Relaxed structures from a DFT study of the aqueous equilibrium [Ti(OH)4(H2O)2] + C4H7NO4 ⇌ [Ti(C4H6NO4)(OH)3(H2O)] + 2 H2O; ligand, in any protonation state: L-aspartate

They can include metastable forms and fragments. Learned potentials proposed many of the starting structures.

A dissolved species (4 C, 9 H, 1 N, 7 O and 1 Ti atoms, singlet), relaxed in B3LYP-D4 in a continuum of water:
22
pbc="F F F"
Ti 0.788 -0.49 -1.017
N -0.895 0.811 -0.335
C -0.892 0.755 1.138
C -1.543 -0.546 1.626
C -1.003 -1.851 1.053
O -0.169 -1.793 0.05
O -1.376 -2.926 1.519
C 0.574 0.834 1.585
O 1.419 0.401 0.703
O 0.886 1.243 2.703
H -0.739 1.769 -0.657
H -1.801 0.518 -0.712
H -1.438 1.599 1.581
H -2.616 -0.52 1.374
H -1.484 -0.607 2.722
O 2.371 -1.371 -1.214
O -0.039 -0.731 -2.607
O 1.523 1.372 -1.801
H 3.13 -1.374 -0.611
H -0.74 -0.256 -3.078
H 2.231 1.801 -1.292
H 1.813 1.363 -2.728

A dissolved species (4 C, 11 H, 1 N, 8 O and 1 Ti atoms, singlet), relaxed in B3LYP-D4 in a continuum of water:
25
pbc="F F F"
Ti -0.467 -0.418 -2.054
N 0.08 0.959 -0.354
C 1.214 0.458 0.445
C 1.112 0.738 1.941
C 0.017 -0.022 2.651
O -0.769 -0.782 2.108
O -0.082 0.163 3.966
C 1.452 -1.026 0.128
O 0.827 -1.468 -0.914
O 2.224 -1.702 0.808
H 0.297 1.881 -0.738
H -0.758 1.083 0.219
H 2.122 0.966 0.082
H 2.065 0.49 2.435
H 0.95 1.815 2.117
O -1.851 -1.211 -0.419
O 0.881 0.21 -3.132
O -1.782 0.817 -2.43
O -1.042 -1.891 -3.014
H -2.729 -0.798 -0.422
H -2.013 1.63 -1.958
H -1.514 -1.115 0.499
H 0.774 1.026 -3.645
H 0.593 0.778 4.306
H -1.601 -2.581 -2.624

A dissolved species (4 C, 9 H, 1 N, 7 O and 1 Ti atoms, singlet), relaxed in B3LYP-D4 in a continuum of water:
22
pbc="F F F"
Ti -0.473 2.112 0.485
N 0.957 -2.512 -0.294
C 0.263 -1.191 -0.281
C -0.88 -1.211 -1.3
C -1.447 0.141 -1.719
O -0.922 1.211 -1.218
O -2.358 0.165 -2.551
C -0.219 -0.903 1.148
O -0.64 0.289 1.363
O -0.206 -1.803 1.991
H 1.315 -2.732 -1.234
H 1.756 -2.523 0.354
H 1.014 -0.44 -0.564
H -1.715 -1.83 -0.932
H -0.522 -1.688 -2.227
O 0.624 3.396 -0.337
O 0.81 2.34 2.203
O -1.84 2.921 0.935
H 1.5 3.117 -0.647
H 0.325 -3.275 -0.009
H 1.624 2.861 2.107
H 1.033 1.554 2.728

A dissolved species (4 C, 9 H, 1 N, 7 O and 1 Ti atoms, singlet), relaxed in B3LYP-D4 in a continuum of water:
22
pbc="F F F"
Ti -0.068 0.529 1.376
N 0.362 0.929 -0.795
C -0.641 0.157 -1.55
C -0.197 -1.304 -1.686
C 0.173 -2.024 -0.394
O 0.21 -1.339 0.706
O 0.44 -3.229 -0.427
C -1.966 0.266 -0.786
O -1.834 0.527 0.485
O -3.049 0.093 -1.336
H 1.311 0.681 -1.085
H 0.252 1.929 -0.98
H -0.797 0.565 -2.559
H -0.979 -1.89 -2.192
H 0.691 -1.345 -2.338
O 0.134 2.297 1.7
O -0.682 -0.032 2.997
O 2.021 0.342 1.641
H 2.483 -0.391 1.2
H 0.586 3.019 1.238
H -1.041 -0.908 3.208
H 2.59 1.126 1.576

A dissolved species with 12 outer waters (4 C, 33 H, 1 N, 19 O and 1 Ti atoms, singlet), relaxed in B3LYP-D4 in a continuum of water:
58
pbc="F F F"
Ti -0.787 -0.462 -0.909
N -2.342 0.982 -0.222
C -2.699 0.597 1.154
C -3.651 -0.608 1.137
C -3.279 -1.783 0.243
O -2.224 -1.701 -0.512
O -3.994 -2.79 0.231
C -1.389 0.256 1.87
O -0.476 -0.213 1.094
O -1.242 0.399 3.09
H -1.941 1.922 -0.235
H -3.179 0.999 -0.828
H -3.194 1.415 1.696
H -4.646 -0.274 0.801
H -3.79 -0.995 2.158
O 0.652 -1.588 -0.9
O -1.155 -0.219 -2.691
O 0.382 1.278 -0.998
H 1.21 -1.778 -0.088
H -0.632 0.337 -3.301
H 1.136 1.308 -0.342
H 0.752 1.445 -1.904
O 2.182 -2.076 1.25
H 1.959 -1.424 1.947
H 3.115 -1.857 1.008
O -3.641 -1.014 -3.527
H -2.712 -0.755 -3.316
H -3.739 -0.859 -4.478
O 1.091 1.27 -3.585
H 1.674 0.474 -3.521
H 1.575 1.93 -4.103
O 2.383 1.296 0.78
H 2.069 0.812 1.589
H 3.051 0.711 0.387
O 1.633 0.039 3.102
H 0.673 0.181 3.245
H 2.114 0.589 3.765
O 3.095 1.775 4.662
H 3.895 1.391 5.05
H 3.411 2.308 3.89
O 4.539 0.183 -1.633
H 3.772 -0.219 -2.11
H 4.323 1.124 -1.547
O 3.722 3.17 2.361
H 3.307 2.558 1.71
H 4.663 3.186 2.128
O 4.774 -1.401 0.585
H 5.166 -0.886 1.307
H 4.736 -0.779 -0.184
O 2.413 -1.002 -2.89
H 1.772 -1.302 -2.195
H 2.592 -1.775 -3.446
O -4.811 0.855 -1.884
H -4.988 1.653 -2.403
H -4.462 0.2 -2.537
O -6.322 -2.941 1.747
H -5.504 -2.869 1.205
H -7.032 -3.075 1.102

A dissolved species with 12 outer waters (4 C, 33 H, 1 N, 19 O and 1 Ti atoms, singlet), relaxed in B3LYP-D4 in a continuum of water:
58
pbc="F F F"
Ti -1.253 0.138 -0.428
N -2.988 1.429 0.16
C -3.212 1.186 1.594
C -3.959 -0.139 1.804
C -3.395 -1.381 1.125
O -2.403 -1.237 0.287
O -3.89 -2.482 1.352
C -1.828 1.157 2.25
O -0.882 0.744 1.478
O -1.66 1.493 3.427
H -2.758 2.412 -0.006
H -3.828 1.223 -0.387
H -3.802 1.988 2.061
H -4.988 -0.024 1.424
H -4.05 -0.353 2.878
O 0.312 -0.783 -0.501
O -1.914 0.126 -2.161
O -0.335 1.963 -0.852
H 1.122 -0.621 0.079
H -2.161 0.917 -2.666
H 0.412 2.175 -0.224
H 0.055 2.01 -1.775
O 0.712 1.951 -3.29
H 1.069 1.028 -3.307
H 1.483 2.53 -3.389
O 3.166 -2.685 -2.381
H 2.604 -1.972 -2.779
H 3.615 -3.12 -3.122
O 4.527 -1.427 -0.361
H 5.151 -0.796 -0.752
H 4.112 -1.889 -1.131
O -0.956 -1.703 -4.024
H -1.388 -1.082 -3.393
H -1.257 -1.42 -4.9
O 2.435 -0.26 0.937
H 2.388 -0.645 1.851
H 3.229 -0.653 0.495
O 2.467 0.998 4.998
H 3.37 1.351 4.996
H 1.934 1.65 4.468
O 1.427 -0.699 -3.058
H 0.68 -1.107 -3.56
H 1.084 -0.7 -2.134
O 0.835 -3.541 -0.927
H 0.539 -2.621 -0.762
H 1.662 -3.42 -1.435
O 2.174 -1.227 3.451
H 2.84 -1.884 3.703
H 2.33 -0.453 4.052
O 0.914 2.669 3.528
H 1.191 2.594 2.587
H 0.031 2.24 3.559
O 1.711 2.341 0.847
H 2.092 1.423 0.873
H 2.427 2.918 0.542
O -4.582 -0.963 -2.067
H -3.665 -0.623 -2.094
H -4.947 -0.744 -2.937

A dissolved species with 12 outer waters (4 C, 35 H, 1 N, 20 O and 1 Ti atoms, singlet), relaxed in B3LYP-D4 in a continuum of water:
61
pbc="F F F"
Ti 0.262 -0.168 -2.603
N 1.144 1.246 -1.103
C 2.055 0.595 -0.146
C 2.046 1.197 1.256
C 0.746 1.019 2.005
O -0.302 0.68 1.444
O 0.734 1.269 3.288
C 1.794 -0.916 -0.163
O 1.19 -1.353 -1.206
O 2.176 -1.649 0.764
H 1.627 1.986 -1.616
H 0.361 1.693 -0.621
H 3.079 0.701 -0.541
H 2.865 0.776 1.851
H 2.237 2.282 1.198
O -1.322 -0.354 -0.96
O 1.656 0.087 -3.704
O -0.801 1.268 -3.173
O -0.542 -1.674 -3.34
H -2.096 0.23 -1.158
H -1.611 1.506 -2.681
H -1.016 -0.073 -0.073
H 2.21 0.913 -3.789
H 1.664 1.317 3.717
H -0.886 -2.376 -2.751
O -1.603 -3.079 -1.098
H -2.504 -3.432 -1.062
H -1.687 -2.11 -0.942
O 2.963 2.427 -3.884
H 3.507 2.591 -3.099
H 2.141 2.965 -3.75
O -3.875 -1.109 1.631
H -3.014 -1.429 1.995
H -3.948 -1.531 0.761
O 2.868 -1.494 3.508
H 2.668 -1.46 2.548
H 2.007 -1.721 3.935
O -3.141 1.572 -1.445
H -3.223 1.688 -0.461
H -4.026 1.328 -1.757
O 2.991 1.024 4.469
H 3.751 1.518 4.124
H 3.097 0.091 4.13
O 0.013 -3.483 1.145
H 0.828 -2.97 0.962
H -0.509 -3.44 0.311
O -1.363 -1.676 2.649
H -0.896 -2.357 2.094
H -1.04 -0.822 2.299
O 0.522 3.603 -3.631
H 0.389 4.155 -2.846
H 0.004 2.774 -3.454
O -2.944 -0.968 -4.585
H -2.93 0 -4.633
H -2.084 -1.198 -4.161
O -3.102 1.543 1.282
H -3.448 0.627 1.413
H -2.146 1.446 1.449
O 0.438 -2.036 4.736
H -0.262 -1.877 4.058
H 0.284 -1.365 5.417

A dissolved species with 12 outer waters (4 C, 35 H, 1 N, 20 O and 1 Ti atoms, singlet), relaxed in B3LYP-D4 in a continuum of water:
61
pbc="F F F"
Ti -0.439 -0.264 -1.001
N 0.617 0.881 0.624
C 1.681 0.067 1.231
C 2.075 0.468 2.648
C 0.977 0.308 3.677
O -0.153 -0.073 3.397
O 1.277 0.614 4.925
C 1.306 -1.409 1.076
O 0.478 -1.647 0.114
O 1.801 -2.294 1.78
H 1.006 1.75 0.24
H -0.072 1.146 1.329
H 2.578 0.182 0.601
H 2.944 -0.122 2.979
H 2.401 1.521 2.661
O -2.038 -0.421 0.504
O 1.019 -0.017 -2.076
O -1.302 1.369 -1.443
O -1.403 -1.517 -1.993
H -2.237 0.404 1.027
H -2.23 1.292 -1.716
H -1.937 -1.149 1.184
H 1.089 0.85 -2.546
H 2.231 0.92 5.054
H -2.373 -1.606 -1.834
O 1.494 3.585 -0.662
H 1.381 3.294 -1.585
H 0.577 3.75 -0.355
O 0.56 2.456 -3.214
H 0.354 2.101 -4.114
H -0.247 2.26 -2.688
O 3.75 1.376 5.365
H 4.093 1.97 4.677
H 3.823 1.883 6.19
O -4.035 -1.396 -1.16
H -4.419 -2.212 -0.806
H -3.528 -1.006 -0.413
O -0.828 -4.176 -1.234
H -1 -3.245 -1.504
H -1.614 -4.666 -1.516
O -0.216 -4.317 1.501
H 0.593 -3.767 1.572
H -0.438 -4.294 0.541
O -1.232 3.534 0.169
H -1.81 4.236 -0.166
H -1.307 2.79 -0.486
O -1.764 -2.219 2.452
H -1.121 -1.658 2.925
H -1.245 -3.002 2.142
O -0.811 -1.286 -4.674
H -1.546 -1.688 -5.16
H -1.054 -1.374 -3.719
O -0.07 1.202 -5.575
H -0.832 1.592 -6.029
H -0.384 0.318 -5.257
O 3.367 -1.418 -1.711
H 2.542 -0.898 -1.858
H 4.03 -0.987 -2.269
O -2.455 1.807 1.982
H -1.874 1.678 2.748
H -2.029 2.522 1.452
